Relaxed point defects in Mo3Ge4Si2 (Pnma)

Each is one defect in a periodic cell, named by the atoms that it adds and removes. Nearby atoms may have rearranged, and its site needn't be the most stable one. Unless it was free, the lattice is the bulk crystal's, which may come from another functional.

One interstitial H atom (Ge32HMo24Si16), relaxed in r2SCAN with the lattice free:
73
Lattice="0 6.8574 0 0.0069 0 8.5017 18.7647 -17.1435 0.0158" pbc="T T T"
Si 13.296 -9.421 0.287
Si 7.067 -6.002 0.311
Si 13.296 -6.012 0.287
Si 7.067 -2.573 0.311
Ge 0.854 0.854 0.334
Ge 0.854 4.286 0.334
Ge 15.115 -11.145 1.024
Ge 8.939 -7.716 1.063
Ge 15.185 -7.716 1.071
Ge 8.94 -4.287 1.063
Ge 2.764 -0.859 1.098
Ge 2.763 2.57 1.092
Mo 10.981 -9.43 1.399
Mo 10.981 -6.002 1.399
Mo 4.723 -2.573 1.431
Mo 4.723 0.855 1.431
Mo 17.167 -12.849 1.467
Mo 17.167 -9.44 1.467
H 16.977 -11.145 2.161
Mo 14.102 -12.86 2.775
Mo 14.102 -9.43 2.775
Mo 7.802 -6.002 2.758
Mo 7.802 -2.573 2.758
Mo 1.611 0.859 2.814
Mo 1.611 4.281 2.814
Ge 12.128 -7.716 3.109
Ge 5.82 -4.287 3.138
Ge 12.128 -4.287 3.109
Ge 5.819 -0.859 3.139
Ge 18.334 -14.574 3.163
Ge 18.455 -11.145 3.303
Si 16.436 -12.877 3.916
Si 16.436 -9.413 3.916
Ge 10.232 -6.002 3.881
Si 3.955 -2.576 3.914
Ge 10.232 -2.573 3.881
Si 3.955 0.858 3.914
Si 14.822 -11.145 4.54
Ge 8.533 -7.716 4.577
Si 14.811 -7.716 4.553
Ge 8.533 -4.287 4.576
Si 2.348 -0.859 4.572
Si 2.338 2.57 4.566
Ge 12.948 -9.431 5.318
Ge 6.639 -6.001 5.348
Ge 12.948 -6.002 5.318
Ge 6.639 -2.574 5.348
Ge 0.459 0.876 5.342
Ge 0.459 4.264 5.342
Mo 17.167 -11.145 5.648
Mo 17.166 -14.574 5.66
Mo 10.968 -7.716 5.698
Mo 10.967 -4.287 5.698
Mo 4.67 -0.859 5.684
Mo 4.669 2.57 5.684
Mo 14.041 -11.145 7.022
Mo 14.05 -7.716 7.034
Mo 1.593 -0.859 7.015
Mo 1.594 2.57 7.021
Mo 7.785 -4.287 7.059
Mo 7.785 -0.859 7.059
Ge 16.01 -12.857 7.352
Ge 16.01 -9.433 7.352
Ge 9.822 -6.001 7.392
Ge 3.589 -2.572 7.394
Ge 9.822 -2.574 7.392
Ge 3.589 0.855 7.394
Ge 17.92 -14.574 8.138
Ge 17.926 -11.145 8.122
Si 11.687 -7.716 8.144
Si 11.694 -4.287 8.146
Si 5.457 -4.287 8.167
Si 5.457 -0.859 8.167
